Relaxed structures from a DFT study of the ligand transfer F* + SiCl(CH3)3 → Cl* + SiF(CH3)3, which hands Cl to a top Si atom (originally bonded to 3 O and 1 F) on α-cristobalite SiO2(101) with 4.9 F per nm²

They can include metastable forms and reference structures, such as a clean host or a free molecule. Learned potentials proposed many of the starting structures, and made any amorphous part.

A slab (C3ClF8H17O56Si33), relaxed in r2SCAN+rVV10 with the first 40 atoms held:
118
Lattice="12.8567 0 0 -2.0524 12.6918 0 0 0 25" pbc="T T F"
H 7.08 2.814 6
H 3.353 5.987 6
H -0.375 9.16 6
H 8.755 12.333 6
H 1.73 0.184 6.474
H 10.859 3.357 6.474
H 7.132 6.53 6.474
H 3.405 9.703 6.474
O 5.86 1.102 7.332
O 2.133 4.275 7.332
O 11.262 7.448 7.332
O 7.535 10.621 7.332
Si 6.589 2.542 7.355
Si 2.862 5.715 7.355
Si -0.866 8.888 7.355
Si 8.264 12.061 7.355
Si 2.254 0.295 7.843
O 9.267 0.518 7.774
Si 11.383 3.467 7.843
O 5.539 3.691 7.774
Si 7.656 6.64 7.843
O 1.812 6.864 7.774
Si 3.929 9.813 7.843
O 10.941 10.037 7.774
O 0 2.816 7.898
O 9.129 5.989 7.898
O 5.402 9.162 7.898
O 1.675 12.335 7.898
Si 5.232 0.017 8.345
O 2.383 1.84 8.29
Si 1.505 3.19 8.345
O 11.512 5.013 8.29
Si 10.634 6.363 8.345
O 7.785 8.186 8.29
Si 6.907 9.536 8.345
O 4.058 11.358 8.29
O 7.806 2.577 8.414
O 4.078 5.75 8.414
O 0.351 8.923 8.414
O 9.481 12.096 8.414
Si 9.104 1.719 8.844
Si 5.377 4.892 8.845
Si 1.649 8.065 8.846
Si 10.779 11.237 8.845
O 10.408 2.673 8.866
O 6.681 5.847 8.865
O 2.953 9.02 8.865
O -0.774 12.192 8.866
O 5.258 0.646 9.834
O 1.531 3.815 9.835
O 10.669 6.994 9.833
O 6.938 10.163 9.834
O 8.9 1.121 10.328
O 5.179 4.299 10.33
O 1.448 7.474 10.331
O 10.575 10.642 10.33
Si 4.7 0.355 11.321
O 0.236 2.095 11.312
Si 0.982 3.53 11.325
O 9.381 5.262 11.294
Si 10.114 6.703 11.319
O 5.654 8.425 11.3
Si 6.382 9.867 11.32
O 1.914 11.607 11.298
O 3.645 1.494 11.75
O -0.063 4.684 11.745
O 9.061 7.851 11.736
O 5.332 11.018 11.74
Si 9.51 1.264 11.818
Si 5.788 4.435 11.822
Si 2.056 7.621 11.823
Si -1.673 10.786 11.821
O 10.98 0.602 11.885
O 7.266 3.79 11.888
O 3.529 6.97 11.881
O -0.203 10.127 11.89
O 9.659 2.815 12.242
O 2.199 9.172 12.249
O -1.531 12.338 12.247
Si 12.487 0.982 12.305
Si 8.776 4.157 12.297
O 5.917 5.984 12.26
Si 5.036 7.328 12.309
Si 1.306 10.505 12.303
O 5.916 0.386 12.383
O 2.198 3.558 12.382
O 11.319 6.736 12.389
O 7.594 9.908 12.385
O 8.524 0.485 12.825
Si 3.5 2.713 12.804
O 4.826 3.617 12.813
Si -0.227 5.894 12.802
O 1.062 6.851 12.824
Si 8.9 9.06 12.793
O 10.2 10.005 12.829
Si 5.171 12.232 12.792
F 12.518 1.554 13.77
F 8.832 4.74 13.757
F 5.112 7.938 13.759
F 1.343 11.093 13.761
F 3.307 2.128 14.247
F -0.434 5.316 14.242
F 8.693 8.475 14.233
F 4.969 11.655 14.236
Cl 3.143 5.556 14.99
H 6.539 5.615 15.02
H 6.055 3.92 15.208
C 6.172 4.872 15.73
H 6.942 4.742 16.495
Si 4.576 5.409 16.513
H 5.04 7.827 16.522
H 3.764 3.187 17.199
C 4.717 7.099 17.269
C 3.935 4.139 17.706
H 3.76 7.431 17.675
H 5.449 7.097 18.08
H 2.991 4.458 18.151
H 4.652 3.97 18.514

A slab (C3ClF8H17O56Si33), relaxed in r2SCAN+rVV10 with the first 40 atoms held:
118
Lattice="12.8567 0 0 -2.0524 12.6918 0 0 0 25" pbc="T T F"
H 7.08 2.814 6
H 3.353 5.987 6
H -0.375 9.16 6
H 8.755 12.333 6
H 1.73 0.184 6.474
H 10.859 3.357 6.474
H 7.132 6.53 6.474
H 3.405 9.703 6.474
O 5.86 1.102 7.332
O 2.133 4.275 7.332
O 11.262 7.448 7.332
O 7.535 10.621 7.332
Si 6.589 2.542 7.355
Si 2.862 5.715 7.355
Si -0.866 8.888 7.355
Si 8.264 12.061 7.355
Si 2.254 0.295 7.843
O 9.267 0.518 7.774
Si 11.383 3.467 7.843
O 5.539 3.691 7.774
Si 7.656 6.64 7.843
O 1.812 6.864 7.774
Si 3.929 9.813 7.843
O 10.941 10.037 7.774
O 0 2.816 7.898
O 9.129 5.989 7.898
O 5.402 9.162 7.898
O 1.675 12.335 7.898
Si 5.232 0.017 8.345
O 2.383 1.84 8.29
Si 1.505 3.19 8.345
O 11.512 5.013 8.29
Si 10.634 6.363 8.345
O 7.785 8.186 8.29
Si 6.907 9.536 8.345
O 4.058 11.358 8.29
O 7.806 2.577 8.414
O 4.078 5.75 8.414
O 0.351 8.923 8.414
O 9.481 12.096 8.414
Si 9.104 1.719 8.845
Si 5.376 4.892 8.846
Si 1.65 8.065 8.846
Si 10.779 11.238 8.845
O 10.407 2.674 8.866
O 6.681 5.846 8.865
O 2.953 9.02 8.865
O -0.774 12.193 8.866
O 5.262 0.647 9.833
O 1.532 3.816 9.835
O 10.666 6.992 9.833
O 6.936 10.161 9.836
O 8.902 1.123 10.329
O 5.173 4.303 10.332
O 1.451 7.474 10.332
O 10.576 10.644 10.33
Si 4.697 0.362 11.317
O 0.221 2.105 11.311
Si 0.979 3.534 11.324
O 9.368 5.272 11.304
Si 10.105 6.71 11.318
O 5.644 8.431 11.303
Si 6.376 9.871 11.321
O 1.903 11.618 11.295
O 3.646 1.509 11.732
O -0.06 4.696 11.74
O 9.059 7.866 11.729
O 5.328 11.026 11.735
Si 9.503 1.271 11.822
Si 5.779 4.44 11.825
Si 2.055 7.628 11.826
Si -1.676 10.793 11.822
O 10.973 0.609 11.9
O 7.255 3.79 11.884
O 3.522 6.966 11.899
O -0.207 10.132 11.895
O 9.651 2.823 12.242
O 2.201 9.183 12.24
O -1.533 12.347 12.242
Si 12.483 0.989 12.307
Si 8.762 4.162 12.301
O 5.911 5.989 12.262
Si 5.032 7.333 12.317
Si 1.304 10.513 12.3
O 5.907 0.387 12.384
O 2.188 3.554 12.388
O 11.31 6.742 12.389
O 7.585 9.913 12.389
O 8.514 0.495 12.826
Si 3.496 2.714 12.802
O 4.814 3.629 12.82
Si -0.23 5.908 12.792
O 1.05 6.873 12.828
Si 8.895 9.07 12.793
O 10.194 10.018 12.829
Si 5.164 12.236 12.792
F 12.527 1.563 13.772
F 8.808 4.737 13.764
F 5.093 7.943 13.763
F 1.345 11.097 13.76
F 3.296 2.098 14.23
F -0.438 5.324 14.235
F 8.699 8.48 14.232
F 4.964 11.656 14.234
Cl 3.215 5.428 15.071
H 0.556 3.521 15.743
H 0.364 6.619 16.329
H 1.904 2.609 16.43
C 1.23 3.45 16.598
Si 2.176 5.027 16.848
C 1.067 6.486 17.151
H 1.649 7.403 17.257
H 0.627 3.233 17.484
H 4.153 4.039 17.95
H 0.49 6.343 18.069
C 3.463 4.853 18.177
H 4.044 5.77 18.286
H 2.99 4.636 19.139

A slab (C3ClF8H17O56Si33), relaxed in r2SCAN+rVV10 with the first 40 atoms held:
118
Lattice="12.8567 0 0 -2.0524 12.6918 0 0 0 25" pbc="T T F"
H 7.08 2.814 6
H 3.353 5.987 6
H -0.375 9.16 6
H 8.755 12.333 6
H 1.73 0.184 6.474
H 10.859 3.357 6.474
H 7.132 6.53 6.474
H 3.405 9.703 6.474
O 5.86 1.102 7.332
O 2.133 4.275 7.332
O 11.262 7.448 7.332
O 7.535 10.621 7.332
Si 6.589 2.542 7.355
Si 2.862 5.715 7.355
Si -0.866 8.888 7.355
Si 8.264 12.061 7.355
Si 2.254 0.295 7.843
O 9.267 0.518 7.774
Si 11.383 3.467 7.843
O 5.539 3.691 7.774
Si 7.656 6.64 7.843
O 1.812 6.864 7.774
Si 3.929 9.813 7.843
O 10.941 10.037 7.774
O 0 2.816 7.898
O 9.129 5.989 7.898
O 5.402 9.162 7.898
O 1.675 12.335 7.898
Si 5.232 0.017 8.345
O 2.383 1.84 8.29
Si 1.505 3.19 8.345
O 11.512 5.013 8.29
Si 10.634 6.363 8.345
O 7.785 8.186 8.29
Si 6.907 9.536 8.345
O 4.058 11.358 8.29
O 7.806 2.577 8.414
O 4.078 5.75 8.414
O 0.351 8.923 8.414
O 9.481 12.096 8.414
Si 9.104 1.719 8.844
Si 5.377 4.892 8.845
Si 1.649 8.065 8.845
Si 10.779 11.237 8.845
O 10.407 2.673 8.866
O 6.681 5.847 8.865
O 2.953 9.02 8.865
O -0.774 12.193 8.866
O 5.26 0.646 9.834
O 1.53 3.816 9.835
O 10.67 6.994 9.832
O 6.937 10.161 9.835
O 8.9 1.12 10.328
O 5.181 4.298 10.33
O 1.446 7.475 10.33
O 10.575 10.642 10.33
Si 4.703 0.358 11.321
O 0.237 2.097 11.315
Si 0.983 3.531 11.326
O 9.378 5.264 11.291
Si 10.114 6.703 11.318
O 5.652 8.429 11.308
Si 6.383 9.869 11.322
O 1.917 11.61 11.3
O 3.647 1.498 11.746
O -0.061 4.685 11.747
O 9.061 7.853 11.733
O 5.335 11.021 11.742
Si 9.511 1.265 11.818
Si 5.788 4.435 11.823
Si 2.055 7.622 11.822
Si -1.671 10.787 11.82
O 10.981 0.602 11.886
O 7.266 3.79 11.891
O 3.527 6.967 11.877
O -0.2 10.128 11.888
O 9.661 2.817 12.239
O 2.202 9.173 12.247
O -1.529 12.338 12.245
Si 12.488 0.982 12.306
Si 8.778 4.158 12.296
O 5.916 5.985 12.258
Si 5.031 7.326 12.309
Si 1.308 10.506 12.302
O 5.918 0.389 12.384
O 2.2 3.56 12.381
O 11.316 6.733 12.39
O 7.596 9.91 12.385
O 8.526 0.489 12.827
Si 3.501 2.713 12.805
O 4.827 3.618 12.816
Si -0.227 5.896 12.804
O 1.059 6.855 12.824
Si 8.902 9.061 12.791
O 10.203 10.005 12.829
Si 5.172 12.236 12.794
F 12.518 1.55 13.772
F 8.837 4.741 13.756
F 5.099 7.929 13.763
F 1.344 11.091 13.762
F 3.305 2.122 14.243
F -0.432 5.319 14.245
F 8.697 8.476 14.231
F 4.971 11.657 14.237
Cl 3.119 5.525 14.998
H 6.52 5.779 14.987
H 6.115 4.065 15.178
C 6.194 5.021 15.7
H 4.828 7.935 16.438
H 6.977 4.925 16.457
Si 4.583 5.486 16.498
C 4.641 7.196 17.218
H 3.966 3.225 17.264
C 4.034 4.209 17.73
H 3.703 7.451 17.712
H 5.446 7.273 17.954
H 3.055 4.456 18.142
H 4.745 4.145 18.557
